Relaxed point defects in ZnCdO2 (Pmc21)

Each is one defect in a periodic cell, named by the atoms that it adds and removes. Nearby atoms may have rearranged, and its site needn't be the most stable one. Unless it was free, the lattice is the bulk crystal's, which may come from another functional.

One Cd vacancy (Cd15O32Zn16, charge -1, atomic moments summing to 0.9 μB), relaxed in r2SCAN:
63
Lattice="-6.7642 5.9906 5.4734 -6.7642 5.9906 -5.4734 -6.7642 -5.9906 5.4734" pbc="T T T"
O -8.488 4.9 -3.219
Zn -6.799 3.982 -2.69
Cd -8.478 7.054 -2.732
O -10.182 3.738 -0.894
O -6.834 3.871 -0.732
O -5.071 1.202 -0.632
O -11.838 1.032 -0.458
O -8.45 1.112 -0.489
O -1.698 1.113 -0.488
O -8.463 7.072 -0.511
O -11.837 7.188 -0.466
Zn -13.499 2.043 -0.018
Zn -10.177 2.044 -0.019
Zn -6.74 2.041 -0.009
Zn -3.405 2.046 -0.008
Cd -8.649 4.944 -0.011
Zn -10.149 8.018 -0.026
O -13.544 2.171 1.941
O -10.133 2.174 1.939
O -13.575 8.214 1.945
O -10.101 8.218 1.946
O -5.078 -1.101 1.997
O -6.716 2.142 1.956
O -3.432 2.146 1.956
O -15.22 4.892 2.206
O -8.452 4.893 2.207
O -11.842 -1.11 2.279
O -8.429 -1.088 2.251
Cd -11.837 7.025 2.521
O -11.838 4.902 2.643
Zn -6.689 -2.017 2.675
Zn -3.466 -2.018 2.677
Cd -11.838 1.056 2.717
Cd -8.436 1.064 2.741
Zn -6.765 3.948 2.71
Zn -13.529 3.968 2.724
Zn -10.145 3.97 2.723
Zn -10.118 -2.003 2.783
Cd -15.218 7.03 2.756
Cd -8.459 7.03 2.757
Cd -5.073 0.936 2.863
O -6.726 -2.253 4.579
O -10.076 -2.115 4.741
O -16.882 3.846 4.671
O -13.594 3.759 4.702
O -10.081 3.763 4.702
O -6.791 3.849 4.671
O -11.836 1.08 4.936
O -8.446 1.084 4.963
Cd -11.838 5.001 5.196
Zn -6.759 2.032 5.446
Cd -11.838 -1.049 5.477
Cd -8.261 -1.045 5.46
Zn -13.528 1.983 5.476
Zn -10.145 1.988 5.475
Cd -18.6 4.873 5.517
Cd -15.205 4.957 5.503
Cd -8.469 4.958 5.505
O -13.516 2.135 7.428
O -10.162 2.135 7.426
O -11.839 -1.104 7.696
Zn -10.145 -2.038 8.183
Cd -11.838 1.022 8.263

One interstitial O atom (Cd16O33Zn16, charge -1, atomic moments summing to 0.9 μB), loosely relaxed in r2SCAN:
65
Lattice="-6.7642 5.9906 5.4734 -6.7642 5.9906 -5.4734 -6.7642 -5.9906 5.4734" pbc="T T T"
O -8.536 4.909 -3.26
Zn -10.145 3.903 -2.726
Zn -6.962 3.891 -2.686
Cd -8.444 7.037 -2.717
O -10.145 3.722 -0.775
O -6.847 3.804 -0.735
O -11.898 1.072 -0.559
O -8.394 1.072 -0.558
O -5.067 1.138 -0.53
O -1.696 1.138 -0.531
O -11.846 7.054 -0.488
O -8.445 7.053 -0.489
Zn -10.145 8.017 -0.056
Zn -13.523 2.011 0.018
Zn -6.768 2.01 0.018
Zn -3.381 2.076 -0.039
Zn -10.147 1.871 0.057
Cd -11.762 4.915 0.08
Cd -8.528 4.915 0.08
O -10.147 -0.196 1.279
O -3.382 2.131 1.916
O -13.606 8.141 1.917
O -10.146 8.283 1.895
O -13.513 2.173 1.978
O -6.78 2.173 1.978
O -10.146 2.4 1.973
O -15.217 4.849 2.102
O -4.989 -1.081 2.214
O -11.865 5.001 2.298
O -8.426 5.001 2.297
O -12.102 -1.154 2.403
O -8.187 -1.154 2.401
Zn -10.143 -1.848 2.633
Cd -11.753 1.037 2.643
Cd -8.54 1.036 2.643
Zn -13.536 3.985 2.722
Zn -6.755 3.984 2.721
Cd -15.244 6.944 2.728
Cd -11.833 7.17 2.722
Cd -8.458 7.17 2.721
Zn -6.564 -2.099 2.788
Cd -5.084 1.046 2.757
Zn -10.145 4.115 2.804
O -10.145 -2.143 4.608
O -16.91 3.775 4.582
O -6.679 -2.185 4.74
O -13.563 3.833 4.689
O -6.729 3.833 4.688
O -10.146 3.887 4.75
O -11.816 1.13 4.889
O -8.475 1.13 4.889
Cd -11.869 -1.021 5.335
Cd -8.421 -1.021 5.337
Zn -13.503 2.013 5.43
Zn -6.789 2.013 5.43
Zn -10.145 2.055 5.441
Cd -11.877 4.995 5.47
Cd -8.415 4.995 5.469
Cd -18.581 4.902 5.564
Cd -15.24 4.901 5.565
O -10.146 2.128 7.405
O -13.45 2.151 7.39
O -11.839 -1.143 7.574
Zn -10.146 -2.039 8.122
Cd -11.812 0.953 8.2

O in place of one Cd atom (Cd15O33Zn16, charge -2), loosely relaxed in r2SCAN:
64
Lattice="-6.7642 5.9906 5.4734 -6.7642 5.9906 -5.4734 -6.7642 -5.9906 5.4734" pbc="T T T"
O -8.477 4.871 -3.248
Zn -6.805 3.967 -2.665
Cd -8.472 7.004 -2.739
O -10.168 3.652 -0.924
O -6.875 3.894 -0.721
O -12.463 6.772 -0.749
O -5.075 1.217 -0.65
O -8.445 1.054 -0.497
O -8.358 7.038 -0.533
O -11.839 0.951 -0.409
O -1.713 1.07 -0.44
Zn -6.767 2.053 -0.066
Zn -13.487 2.014 0.006
Zn -10.176 2.006 -0.022
Zn -3.4 2.055 -0.031
Cd -8.779 4.942 -0.02
O -11.252 6.626 0.117
Zn -9.931 8.056 0.056
O -5.059 -1.162 1.93
O -10.135 2.153 1.936
O -6.751 2.166 1.909
O -13.557 8.198 1.936
O -13.544 2.141 1.962
O -3.417 2.132 1.961
O -10.002 8.258 2.021
O -8.404 -1.083 2.248
O -15.224 4.876 2.215
O -8.475 4.899 2.215
O -11.828 -1.149 2.299
Cd -11.773 6.99 2.437
Cd -5.086 0.904 2.622
Zn -6.66 -2.053 2.692
Zn -3.459 -2.062 2.678
Cd -11.831 1.022 2.695
Cd -8.431 1.053 2.739
Zn -13.55 3.933 2.74
Zn -10.16 3.95 2.711
Zn -6.789 3.954 2.69
O -11.862 4.869 2.73
Cd -15.21 7.014 2.765
Cd -8.395 7.025 2.823
Zn -10.076 -1.98 2.857
O -6.781 -2.343 4.561
O -13.628 3.743 4.717
O -10.085 3.735 4.691
O -16.914 3.776 4.669
O -6.798 3.811 4.659
O -10.084 -2.087 4.804
O -11.848 1.045 4.902
O -8.577 1.045 4.943
Cd -11.853 5.003 5.145
Cd -8.18 -1.054 5.449
Cd -11.875 -1.063 5.494
Zn -13.478 1.975 5.48
Zn -10.22 1.975 5.474
Zn -6.979 2.055 5.475
Cd -15.23 4.932 5.518
Cd -8.494 4.933 5.497
Cd -18.615 4.806 5.558
O -13.472 2.094 7.422
O -10.159 2.086 7.416
O -11.843 -1.115 7.725
Zn -10.145 -2.045 8.171
Cd -11.817 1.011 8.325

O in place of one Cd atom (Cd15O33Zn16, charge -1, atomic moments summing to 0.9 μB), loosely relaxed in r2SCAN:
64
Lattice="-6.7642 5.9906 5.4734 -6.7642 5.9906 -5.4734 -6.7642 -5.9906 5.4734" pbc="T T T"
O -8.471 4.863 -3.261
Cd -8.441 6.994 -2.75
Zn -6.802 3.97 -2.677
O -10.207 3.739 -0.886
O -12.356 6.878 -0.758
O -6.835 3.859 -0.732
O -8.474 1.082 -0.482
O -5.074 1.173 -0.531
O -8.351 7.006 -0.535
O -11.843 0.973 -0.445
O -1.687 1.08 -0.447
Zn -6.791 2.039 -0.034
Zn -3.367 2.045 -0.013
Zn -13.463 2.059 -0.012
Zn -10.216 2.06 -0.025
Cd -8.684 4.894 -0.003
O -11.316 6.676 0.071
Zn -9.785 8.104 0.093
O -5.07 -1.194 1.936
O -6.778 2.147 1.947
O -13.533 2.151 1.947
O -10.153 2.155 1.932
O -3.384 2.142 1.976
O -13.555 8.171 1.961
O -10.058 8.204 2
O -8.431 -1.11 2.213
O -15.235 4.884 2.234
O -8.46 4.891 2.226
O -11.833 -1.156 2.279
Cd -5.077 0.887 2.423
Cd -11.809 7.036 2.631
Zn -6.69 -2.057 2.706
Zn -3.45 -2.059 2.699
Cd -11.838 1.008 2.69
Cd -8.476 1.02 2.722
Zn -13.539 3.942 2.709
Zn -10.157 3.948 2.693
Zn -6.782 3.942 2.706
O -11.851 4.895 2.676
Zn -10.095 -1.995 2.824
Cd -15.242 7.016 2.79
Cd -8.394 7.011 2.827
O -6.727 -2.257 4.593
O -13.637 3.731 4.69
O -10.068 3.724 4.674
O -16.924 3.757 4.683
O -6.784 3.77 4.678
O -10.101 -2.125 4.767
O -11.843 1.037 4.901
O -8.57 1.012 4.937
Cd -11.848 4.935 5.147
Cd -11.858 -1.07 5.5
Cd -8.244 -1.098 5.477
Zn -13.462 1.972 5.472
Zn -10.216 1.968 5.466
Zn -7.089 2.082 5.536
Cd -18.617 4.836 5.539
Cd -8.487 4.94 5.483
Cd -15.223 4.955 5.483
O -13.502 2.101 7.415
O -10.157 2.102 7.41
O -11.849 -1.119 7.728
Zn -10.153 -2.038 8.18
Cd -11.827 1.021 8.292

O in place of one Cd atom (Cd15O33Zn16, charge +1, atomic moments summing to 0.9 μB), loosely relaxed in r2SCAN:
64
Lattice="-6.7642 5.9906 5.4734 -6.7642 5.9906 -5.4734 -6.7642 -5.9906 5.4734" pbc="T T T"
O -8.531 4.903 -3.17
Zn -6.808 3.977 -2.718
Cd -8.47 7.071 -2.72
O -10.634 3.788 -0.859
O -6.902 3.867 -0.76
O -5.083 1.233 -0.625
O -11.844 0.998 -0.509
O -8.502 1.153 -0.516
O -1.66 1.158 -0.515
O -8.472 7.055 -0.499
O -11.835 7.257 -0.518
O -11.852 4.416 -0.317
Zn -13.472 1.921 0.034
Zn -10.215 1.924 0.034
Zn -6.763 2.05 -0.012
Zn -3.401 2.048 -0.014
Cd -8.653 4.93 -0.035
Zn -10.126 8.04 -0.039
O -13.52 2.177 1.949
O -6.765 2.162 1.942
O -3.403 2.161 1.941
O -13.576 8.217 1.914
O -10.115 8.22 1.918
O -5.084 -1.03 1.962
O -10.177 2.18 1.95
O -15.196 4.872 2.172
O -8.503 4.874 2.167
O -11.85 -1.104 2.284
O -8.404 -1.085 2.3
Zn -6.676 -1.988 2.514
Zn -3.494 -1.992 2.521
Cd -11.847 7.057 2.55
Zn -6.793 3.965 2.695
O -11.851 4.918 2.706
Cd -15.197 7.008 2.727
Cd -8.495 7.005 2.728
Zn -10.126 -2.009 2.757
Cd -11.848 1.045 2.803
Cd -5.082 1.011 2.782
Cd -8.462 1.085 2.753
Zn -13.539 3.954 2.763
Zn -10.159 3.959 2.764
O -6.286 -2.201 4.615
O -10.029 -2.122 4.714
O -13.617 3.765 4.746
O -10.077 3.772 4.745
O -16.879 3.851 4.659
O -6.812 3.862 4.659
O -11.84 1.07 5.014
O -8.444 1.072 4.974
Cd -11.847 5.032 5.156
Cd -11.849 -1.104 5.437
Cd -8.285 -1.055 5.441
Zn -6.783 2.053 5.425
Zn -13.54 1.982 5.509
Zn -10.144 1.99 5.507
Cd -18.609 4.85 5.527
Cd -15.226 4.994 5.52
Cd -8.465 4.995 5.523
O -13.535 2.149 7.479
O -10.16 2.147 7.477
O -11.849 -1.141 7.661
Zn -10.143 -2.028 8.167
Cd -11.847 0.972 8.206

O in place of one Zn atom (Cd16O33Zn15, charge +2), loosely relaxed in r2SCAN:
64
Lattice="-6.7642 5.9906 5.4734 -6.7642 5.9906 -5.4734 -6.7642 -5.9906 5.4734" pbc="T T T"
O -8.457 4.859 -3.226
Zn -6.758 3.939 -2.706
Cd -8.636 6.946 -2.634
O -10.097 3.8 -0.822
O -6.728 3.82 -0.759
O -8.358 1.082 -0.554
O -11.528 0.931 -0.497
O -5.031 1.08 -0.54
O -11.824 7.041 -0.445
O -8.448 7.048 -0.447
O -1.54 1.208 -0.041
Zn -10.026 2.02 -0.027
Zn -6.715 2.019 -0.012
Cd -11.808 4.859 0.001
Zn -10.153 7.986 0.036
Zn -3.561 2.165 0.103
Cd -8.436 4.892 0.055
O -13.758 2.098 1.747
O -10.129 2.214 1.93
O -6.77 2.163 1.938
O -13.545 8.159 1.945
O -3.463 2.17 2.017
O -10.128 8.143 2.006
O -11.855 -1.124 2.236
O -8.48 -1.111 2.153
O -5.08 -1.107 2.18
O -11.864 4.847 2.216
O -15.28 4.898 2.206
O -8.444 4.923 2.305
Cd -11.836 1.036 2.532
Cd -8.397 7.047 2.642
Zn -3.414 -2.056 2.701
Zn -10.149 -2.019 2.729
Zn -6.785 -2.009 2.675
Cd -8.466 1.026 2.725
Zn -13.59 4.05 2.657
Zn -10.147 3.977 2.75
Zn -6.734 3.954 2.707
Cd -11.858 7.009 2.705
Cd -15.272 7.066 2.705
Cd -5.15 1 2.819
O -6.792 -1.936 4.561
O -13.546 3.764 4.573
O -10.16 -2.149 4.687
O -16.878 3.745 4.672
O -6.728 3.763 4.66
O -10.138 3.885 4.698
O -11.853 1.152 4.766
O -8.489 1.145 4.939
Cd -11.84 -0.932 5.439
Zn -13.507 2.006 5.418
Zn -10.194 2.045 5.406
Cd -15.221 4.941 5.409
Cd -11.891 4.931 5.443
Cd -8.475 -0.998 5.466
Zn -6.765 1.971 5.465
Cd -8.388 4.81 5.539
Cd -18.574 4.863 5.483
O -7.141 -4.071 5.748
O -13.484 2.191 7.38
O -10.208 2.161 7.362
O -11.856 -1.056 7.659
Zn -10.206 -1.999 8.213
Cd -11.859 1.08 8.338

O in place of one Zn atom (Cd16O33Zn15, charge -2), loosely relaxed in r2SCAN:
64
Lattice="-6.7642 5.9906 5.4734 -6.7642 5.9906 -5.4734 -6.7642 -5.9906 5.4734" pbc="T T T"
O -8.463 4.869 -3.117
Cd -8.338 7.104 -3.112
Zn -6.739 3.987 -2.646
O -10.127 3.83 -0.752
O -6.745 3.89 -0.695
O -8.405 7.163 -0.705
O -8.394 1.154 -0.591
O -5.253 1.172 -0.61
O -11.479 0.904 -0.411
O -11.755 6.969 -0.388
O -1.152 0.786 -0.12
Cd -8.48 5.086 -0.093
Zn -10.027 2.05 0.044
Zn -3.677 2.157 0.019
Zn -13.478 7.866 0.004
Zn -10.064 7.992 -0.046
Zn -6.827 2.088 0.056
Cd -11.902 4.736 0.147
O -3.45 2.224 1.942
O -13.528 8.224 1.944
O -10.066 8.217 1.914
O -6.727 2.126 2.009
O -9.992 2.216 1.999
O -8.48 -1.043 2.145
O -5.01 -1.044 2.12
O -13.437 2.377 2.073
O -8.38 4.94 2.155
O -11.839 -1.1 2.254
O -15.217 4.93 2.309
O -11.745 4.951 2.344
Cd -11.823 1.101 2.487
Zn -6.74 -1.958 2.573
Zn -10.115 -1.982 2.723
Zn -6.728 3.973 2.671
Cd -15.257 7.093 2.678
Cd -11.779 7.115 2.668
Zn -3.427 -2.023 2.765
Zn -10.029 4.01 2.759
Cd -8.375 7.073 2.767
Cd -8.41 1.015 2.895
Cd -5.032 1.013 2.873
Zn -13.485 4.063 2.883
O -6.746 -1.948 4.467
O -6.689 3.628 4.609
O -10.187 -2.095 4.688
O -10.074 3.742 4.698
O -16.912 3.787 4.674
O -9.329 6.725 4.728
O -11.844 1.157 4.8
O -13.48 3.969 4.836
O -8.468 1.009 5.109
Zn -13.507 2.083 5.354
Cd -15.291 5.038 5.41
Cd -11.661 5.073 5.381
Cd -11.836 -0.887 5.494
Zn -10.199 1.964 5.485
Cd -18.651 4.86 5.492
Cd -8.377 -1.233 5.576
Cd -8.337 4.619 5.634
O -13.503 2.18 7.351
O -10.24 2.178 7.439
O -11.84 -1.004 7.709
Zn -10.177 -1.974 8.216
Cd -11.935 1.15 8.477

O in place of one Zn atom (Cd16O33Zn15, charge +1, atomic moments summing to 0.9 μB), loosely relaxed in r2SCAN:
64
Lattice="-6.7642 5.9906 5.4734 -6.7642 5.9906 -5.4734 -6.7642 -5.9906 5.4734" pbc="T T T"
O -8.457 4.863 -3.236
Zn -6.764 3.939 -2.705
Cd -8.643 6.939 -2.627
O -10.078 3.8 -0.822
O -6.722 3.829 -0.755
O -8.318 1.078 -0.555
O -11.5 0.924 -0.474
O -5.007 1.079 -0.546
O -11.827 7.033 -0.432
O -8.444 7.041 -0.449
O -1.584 1.213 -0.12
Zn -9.992 2.013 -0.029
Zn -6.687 2.026 -0.012
Cd -11.781 4.851 0.006
Zn -10.145 7.975 0.047
Zn -3.524 2.154 0.098
Cd -8.424 4.895 0.073
O -13.79 2.094 1.713
O -10.125 2.222 1.933
O -6.769 2.168 1.943
O -13.547 8.156 1.946
O -3.463 2.161 2.02
O -10.126 8.136 2.018
O -11.86 -1.118 2.241
O -8.484 -1.108 2.156
O -5.081 -1.101 2.189
O -11.869 4.836 2.217
O -15.283 4.896 2.21
O -8.449 4.936 2.319
Cd -11.85 1.047 2.489
Zn -3.41 -2.058 2.696
Zn -10.156 -2.018 2.73
Zn -6.787 -2.018 2.66
Cd -8.467 1.026 2.717
Zn -13.598 4.041 2.66
Zn -6.733 3.962 2.708
Cd -11.865 7.002 2.701
Cd -15.28 7.064 2.709
Cd -8.398 7.06 2.709
Cd -5.152 1.007 2.826
Zn -10.146 3.978 2.759
O -6.792 -1.926 4.563
O -13.552 3.763 4.579
O -10.16 -2.146 4.689
O -11.857 1.16 4.736
O -16.883 3.727 4.676
O -6.735 3.768 4.662
O -10.142 3.89 4.706
O -8.491 1.141 4.935
Cd -11.836 -0.917 5.433
Zn -13.505 2.005 5.427
Zn -10.202 2.047 5.401
Cd -15.239 4.943 5.402
Cd -11.903 4.936 5.446
Cd -8.495 -0.99 5.476
Zn -6.771 1.975 5.466
Cd -8.391 4.834 5.527
Cd -18.573 4.859 5.486
O -7.153 -4.073 5.709
O -13.49 2.173 7.392
O -10.212 2.159 7.359
O -11.858 -1.053 7.653
Zn -10.215 -2.007 8.214
Cd -11.853 1.073 8.367

O in place of one Zn atom (Cd16O33Zn15, charge -1, atomic moments summing to 0.9 μB), loosely relaxed in r2SCAN:
64
Lattice="-6.7642 5.9906 5.4734 -6.7642 5.9906 -5.4734 -6.7642 -5.9906 5.4734" pbc="T T T"
O -8.458 4.872 -3.074
Cd -8.409 7.09 -2.827
Zn -6.706 3.977 -2.629
O -2.019 1.222 -0.753
O -10.135 3.802 -0.76
O -6.696 3.861 -0.686
O -8.307 1.144 -0.579
O -5.088 1.15 -0.591
O -11.399 0.877 -0.463
O -8.419 7.115 -0.529
O -11.791 6.946 -0.383
Cd -8.459 4.981 -0.073
Zn -9.966 2.024 0.036
Zn -13.487 7.866 0.003
Zn -10.125 7.971 -0.008
O -1.108 0.739 0.119
Zn -6.716 2.05 0.054
Zn -3.62 2.224 0.051
Cd -11.926 4.704 0.109
O -13.545 8.229 1.94
O -6.708 2.134 2.006
O -10.01 2.218 1.986
O -3.432 2.202 1.963
O -10.109 8.2 1.957
O -8.494 -1.058 2.129
O -13.536 2.313 2.068
O -11.846 -1.098 2.223
O -5.036 -1.039 2.154
O -8.415 4.905 2.183
O -15.264 4.949 2.27
O -11.8 4.924 2.307
Cd -11.849 1.101 2.417
Cd -8.344 7.047 2.478
Zn -6.773 -1.966 2.61
Zn -10.132 -1.978 2.725
Zn -10.095 4.001 2.747
Zn -6.737 3.968 2.685
Cd -15.273 7.103 2.693
Cd -11.832 7.078 2.667
Zn -3.457 -2.024 2.776
Cd -8.407 1.013 2.838
Zn -13.552 4.049 2.796
Cd -5.04 1.02 2.882
O -6.79 -2.06 4.502
O -6.744 3.665 4.635
O -10.205 -2.048 4.688
O -11.838 1.184 4.732
O -16.941 3.737 4.66
O -10.124 3.832 4.695
O -13.554 3.958 4.753
O -8.478 1.059 5.049
Zn -13.48 2.101 5.319
Zn -10.209 1.992 5.427
Cd -15.348 5.026 5.392
Cd -11.798 5.028 5.426
Cd -8.389 -1.158 5.534
Cd -11.842 -0.834 5.499
Cd -18.661 4.856 5.466
Cd -8.389 4.473 5.749
O -13.422 2.219 7.303
O -10.208 2.214 7.382
O -11.863 -1 7.708
Zn -10.198 -1.977 8.204
Cd -11.888 1.17 8.445

Cd in place of one O atom (Cd17O31Zn16, charge +2), loosely relaxed in r2SCAN:
64
Lattice="-6.7642 5.9906 5.4734 -6.7642 5.9906 -5.4734 -6.7642 -5.9906 5.4734" pbc="T T T"
O -8.426 5 -3.164
Zn -6.751 3.951 -2.791
Zn -10.107 4.032 -2.698
O -1.835 0.976 -0.766
O -6.744 3.75 -0.837
O -10.187 3.811 -0.744
O -11.93 1.165 -0.577
O -11.854 7.189 -0.592
O -8.483 1.079 -0.464
O -5.078 1.079 -0.493
O -8.433 7.131 -0.464
Cd -8.416 4.941 -0.156
Cd -11.777 5.126 -0.092
Zn -10.166 8.072 -0.07
Zn -10.145 2.009 -0.036
Zn -6.777 1.994 0.014
Zn -3.354 1.987 -0.017
Cd -12.802 2.511 1.229
O -3.187 2.13 1.949
O -13.538 8.15 1.915
O -10.233 8.163 1.892
O -10.422 2.072 1.955
O -6.789 2.132 1.966
O -8.514 4.695 2.081
O -11.799 -1.136 2.226
O -11.942 4.798 2.183
O -5.061 -1.063 2.321
O -15.228 4.936 2.266
O -8.457 -1.087 2.358
Cd -8.699 6.793 2.434
Cd -8.545 1.102 2.716
Cd -4.991 1.127 2.662
Cd -14.876 1.21 2.731
Zn -10.199 3.897 2.727
Zn -10.138 -2.084 2.77
Zn -6.745 -1.912 2.766
Zn -16.881 3.921 2.75
Zn -6.81 3.927 2.759
Cd -11.885 7.024 2.762
Cd -15.211 7.094 2.791
Cd -11.918 0.829 3.128
Zn -13.629 4.248 3.071
Zn -6.957 -4.143 4.334
O -10.105 -2.197 4.722
O -10.171 3.804 4.67
O -16.915 3.887 4.697
O -6.81 3.872 4.706
O -6.713 -2.239 4.847
O -8.471 1.102 4.938
O -13.537 3.828 4.924
O -11.856 1.048 5.297
Zn -6.79 2.059 5.431
Cd -8.451 -1.015 5.495
Zn -10.104 2.048 5.502
Cd -18.636 4.996 5.479
Cd -11.843 -1.205 5.553
Cd -8.498 4.941 5.562
Cd -15.294 4.969 5.628
Cd -11.769 4.964 5.577
Zn -13.559 2.026 5.683
O -10.1 2.259 7.448
O -13.59 2.12 7.736
O -11.842 -1.197 7.753
Cd -11.683 0.938 8.029

Cd in place of one O atom (Cd17O31Zn16, charge +4), relaxed in r2SCAN:
64
Lattice="-6.7642 5.9906 5.4734 -6.7642 5.9906 -5.4734 -6.7642 -5.9906 5.4734" pbc="T T T"
O -8.47 4.872 -3.256
Zn -6.831 3.898 -2.791
Cd -8.496 6.972 -2.781
Zn -10.137 3.957 -2.74
O -6.721 3.845 -0.851
O -10.14 3.82 -0.763
O -8.414 7.14 -0.595
O -5.074 1.122 -0.539
O -1.672 1.153 -0.454
O -11.84 7.191 -0.497
O -8.48 1.146 -0.442
Cd -11.839 5.068 -0.399
O -11.837 1.057 -0.307
Cd -8.426 4.996 -0.102
Zn -10.09 8.036 -0.053
Zn -13.523 2.066 0.048
Zn -6.775 2.085 -0.033
Zn -3.374 2.091 -0.036
Zn -10.155 2.071 0.057
O -6.805 2.223 1.917
O -3.338 2.224 1.913
O -13.631 8.097 1.888
O -10.056 8.096 1.894
O -11.845 -1.397 2.028
O -13.467 2.26 2.055
O -10.195 2.266 2.063
O -15.433 5.033 2.092
O -8.24 5.023 2.095
O -8.444 -1.132 2.205
O -5.077 -1.013 2.405
Cd -11.83 0.648 2.434
Zn -6.591 4.028 2.608
Zn -10.091 -2.089 2.676
Zn -6.778 -2.042 2.736
Cd -8.408 0.966 2.673
Cd -5.071 1.201 2.737
Cd -15.304 7.092 2.818
Cd -8.376 7.083 2.804
Cd -11.845 7.412 2.796
Zn -14.413 3.741 2.91
Zn -9.224 3.725 2.957
Cd -11.825 3.254 3.289
O -10.198 -2.14 4.617
O -16.814 3.812 4.558
O -6.89 3.807 4.551
O -13.489 3.891 4.64
O -6.777 -2.17 4.713
O -11.838 1.253 4.676
O -10.184 3.89 4.664
O -8.505 1.149 4.861
Cd -18.616 4.815 5.29
Cd -8.494 -0.989 5.363
Cd -11.841 -0.901 5.364
Zn -6.83 2.037 5.413
Zn -13.53 1.996 5.499
Zn -10.145 1.99 5.507
Cd -15.27 5.014 5.504
Cd -8.41 5.029 5.519
Cd -11.842 5.099 5.709
O -13.465 2.198 7.407
O -10.212 2.201 7.412
O -11.831 -0.917 7.588
Zn -10.307 -1.964 8.088
Cd -11.839 1.134 8.39

Cd in place of one O atom (Cd17O31Zn16, charge +3, atomic moments summing to 0.7 μB), relaxed in r2SCAN:
64
Lattice="-6.7642 5.9906 5.4734 -6.7642 5.9906 -5.4734 -6.7642 -5.9906 5.4734" pbc="T T T"
O -8.419 4.97 -3.186
Zn -6.753 3.921 -2.802
Zn -10.113 4.026 -2.689
Cd -8.254 7.114 -2.688
O -6.74 3.75 -0.85
O -1.834 0.988 -0.749
O -10.185 3.804 -0.735
O -11.849 7.214 -0.613
O -8.473 1.059 -0.471
O -5.076 1.062 -0.502
O -11.937 1.177 -0.548
O -8.43 7.117 -0.448
Zn -10.118 1.989 -0.061
Cd -8.409 4.914 -0.121
Cd -11.767 5.157 -0.139
Zn -10.168 8.08 -0.059
Zn -6.771 1.987 -0.015
Zn -3.366 2.001 -0.043
Cd -12.648 2.586 1.222
O -10.449 2.078 1.95
O -6.799 2.156 1.936
O -3.191 2.157 1.926
O -13.535 8.119 1.912
O -10.243 8.158 1.897
O -8.515 4.709 2.103
O -11.822 -1.14 2.189
O -11.949 4.75 2.151
O -15.226 4.921 2.239
O -5.062 -1.051 2.346
O -8.469 -1.082 2.374
Cd -8.686 6.813 2.446
Cd -5.01 1.15 2.642
Cd -8.524 1.11 2.711
Zn -10.181 3.904 2.739
Zn -10.153 -2.087 2.76
Zn -6.75 -1.901 2.781
Zn -16.88 3.936 2.755
Zn -6.813 3.931 2.766
Cd -11.88 7.005 2.761
Cd -15.22 7.08 2.781
Zn -13.631 4.331 3.081
Cd -11.791 0.752 3.169
Zn -6.967 -4.119 4.366
O -10.134 -2.18 4.708
O -10.186 3.801 4.673
O -16.896 3.885 4.697
O -6.814 3.86 4.707
O -6.711 -2.226 4.871
O -8.483 1.109 4.926
O -13.531 3.816 4.896
O -11.861 1.047 5.298
Zn -6.797 2.052 5.429
Cd -18.634 4.99 5.437
Cd -8.468 -1.01 5.47
Zn -10.101 2.055 5.518
Cd -8.502 4.939 5.534
Cd -11.861 -1.219 5.595
Cd -15.282 4.953 5.646
Cd -11.772 4.955 5.601
Zn -13.557 2.028 5.687
O -10.104 2.257 7.46
O -13.593 2.139 7.74
O -11.844 -1.182 7.785
Cd -11.702 0.956 8.038

Zn in place of one O atom (Cd16O31Zn17, charge +2), relaxed in r2SCAN:
64
Lattice="-6.7642 5.9906 5.4734 -6.7642 5.9906 -5.4734 -6.7642 -5.9906 5.4734" pbc="T T T"
O -8.414 5.01 -3.189
Zn -6.745 3.954 -2.787
Zn -10.078 4.023 -2.712
O -6.741 3.739 -0.838
O -10.139 3.791 -0.763
O -1.803 0.978 -0.712
O -11.858 1.083 -0.612
O -11.841 7.202 -0.569
O -5.074 1.045 -0.532
O -8.486 1.07 -0.472
O -8.409 7.137 -0.508
Cd -8.396 4.959 -0.15
Cd -11.724 5.125 -0.194
Zn -10.124 8.061 -0.066
Zn -10.174 1.996 -0.023
Zn -6.773 1.98 -0.007
Zn -3.367 1.975 -0.021
Zn -12.829 2.873 1.297
O -10.384 2.087 1.948
O -6.797 2.116 1.948
O -3.2 2.127 1.945
O -13.535 8.143 1.922
O -10.232 8.148 1.902
O -12.018 4.672 2.118
O -8.528 4.727 2.088
O -11.802 -1.104 2.248
O -15.244 4.943 2.27
O -8.443 -1.118 2.421
O -5.077 -1.068 2.41
Cd -8.654 6.831 2.501
Cd -8.551 1.089 2.726
Cd -5.001 1.146 2.679
Cd -14.862 1.242 2.655
Zn -16.906 3.924 2.738
Zn -10.202 3.899 2.718
Zn -6.813 3.927 2.713
Cd -11.887 6.972 2.721
Zn -10.163 -2.087 2.786
Zn -6.747 -1.984 2.77
Cd -15.24 7.116 2.786
Cd -12.054 0.973 2.907
Zn -13.697 4.295 3.173
Zn -6.868 -4.212 4.526
O -10.099 -2.212 4.732
O -10.193 3.817 4.661
O -6.803 3.847 4.669
O -16.896 3.873 4.69
O -8.468 1.087 4.945
O -6.666 -2.317 5.043
O -13.546 3.86 5.001
O -11.876 1.073 5.134
Zn -10.138 2.023 5.441
Zn -6.798 2.05 5.438
Cd -11.837 -1.133 5.462
Cd -8.447 -1.029 5.492
Cd -18.634 4.945 5.496
Cd -8.491 4.907 5.54
Zn -13.542 2.012 5.676
Cd -15.332 4.988 5.686
Cd -11.754 4.961 5.651
O -10.122 2.266 7.392
O -11.849 -1.207 7.681
O -13.559 2.098 7.757
Cd -11.666 0.917 8.048
